Relaxed structures: CaHfO3/CaSnO3 on GdScO3(001)

Each layer is strained to the substrate's lattice, and an alloy is one ordered cell. In a superlattice, the layers' middles were held while the interfaces relaxed.

A superlattice of the two layers (Ca24Hf11O72Sn13), relaxed in r2SCAN:
120
Lattice="5.601 0 0 0 5.601 0 0 0 47.6781" pbc="T T T"
Hf 0.006 0.014 0.016
Sn 2.797 2.815 0.017
O 3.919 1.148 0.431
O 4.469 3.941 0.444
O 0.56 0.211 2.008
Ca 5.538 2.556 1.998
O 2.23 3.009 2
Ca 2.852 5.349 1.984
O 3.902 1.106 3.57
O 4.497 3.907 3.579
Hf 5.596 0.002 4.008
Hf 2.802 2.8 4.004
O 1.109 1.688 4.44
O 1.687 4.487 4.435
Ca 2.741 0.254 6.002
O 3.37 2.595 6.004
Ca 0.057 3.055 6.004
O 5.029 5.397 6.008
O 1.109 1.689 7.572
O 1.691 4.489 7.572
Hf 0 0 8.007
Hf 2.8 2.8 8.007
O 3.91 1.112 8.443
O 4.492 3.912 8.443
O 0.57 0.206 10.009
Ca 5.544 2.546 10.009
O 2.23 3.006 10.009
Ca 2.858 5.347 10.009
O 3.91 1.112 11.576
O 4.492 3.912 11.576
Hf 0 0 12.011
Hf 2.8 2.8 12.011
O 1.109 1.689 12.446
O 1.691 4.489 12.446
Ca 2.743 0.254 14.013
O 3.371 2.595 14.013
Ca 0.057 3.055 14.013
O 5.031 5.395 14.013
O 1.11 1.691 15.579
O 1.69 4.491 15.579
Hf 5.6 0.003 16.014
Hf 2.801 2.804 16.014
O 3.909 1.115 16.451
O 4.492 3.915 16.451
O 0.568 0.211 18.016
Ca 5.543 2.554 18.023
O 2.232 3.011 18.016
Ca 2.858 5.354 18.023
O 3.911 1.124 19.588
O 4.49 3.924 19.589
Hf 0.005 0.011 20.014
Hf 2.794 2.812 20.014
O 1.095 1.713 20.434
O 1.705 4.513 20.434
Ca 2.742 0.259 22.034
O 3.36 2.599 22.02
Ca 0.058 3.059 22.034
O 5.041 5.4 22.02
O 1.125 1.653 23.56
O 1.675 4.454 23.56
Sn 2.804 2.787 23.994
Sn 5.596 5.587 23.994
O 3.917 1.112 24.425
O 4.484 3.913 24.425
O 0.576 0.2 25.967
Ca 5.538 2.519 25.972
O 2.224 3 25.967
Ca 2.863 5.32 25.972
O 3.918 1.12 27.52
O 4.483 3.92 27.52
Sn 2.8 2.794 27.941
Sn 0 5.594 27.941
O 1.117 1.667 28.364
O 1.683 4.468 28.365
Ca 2.738 0.267 29.915
O 3.374 2.588 29.915
Ca 0.062 3.067 29.915
O 5.027 5.389 29.915
O 1.119 1.673 31.465
O 1.682 4.473 31.465
Sn 0 0 31.889
Sn 2.8 2.8 31.889
O 3.919 1.128 32.313
O 4.482 3.928 32.313
O 0.574 0.209 33.862
Ca 5.538 2.53 33.862
O 2.226 3.01 33.862
Ca 2.864 5.331 33.862
O 3.919 1.128 35.412
O 4.482 3.928 35.412
Sn 0 0 35.836
Sn 2.8 2.8 35.836
O 1.119 1.673 36.26
O 1.682 4.473 36.26
Ca 2.737 0.27 37.81
O 3.375 2.591 37.81
Ca 0.063 3.071 37.81
O 5.027 5.392 37.81
O 1.119 1.673 39.36
O 1.683 4.472 39.359
Sn 2.802 2.8 39.784
Sn 0.001 5.6 39.782
O 3.92 1.126 40.207
O 4.484 3.926 40.205
O 0.579 0.206 41.755
Ca 5.542 2.527 41.752
O 2.228 3.01 41.759
Ca 2.867 5.329 41.756
O 3.922 1.125 43.304
O 4.489 3.921 43.3
Sn 2.808 2.799 43.733
Sn 0.002 5.596 43.726
O 1.129 1.665 44.156
O 1.684 4.468 44.164
Ca 2.751 0.274 45.702
O 3.386 2.598 45.709
Ca 0.071 3.066 45.688
O 5.051 5.407 45.697
O 1.125 1.699 47.269
O 1.697 4.494 47.283
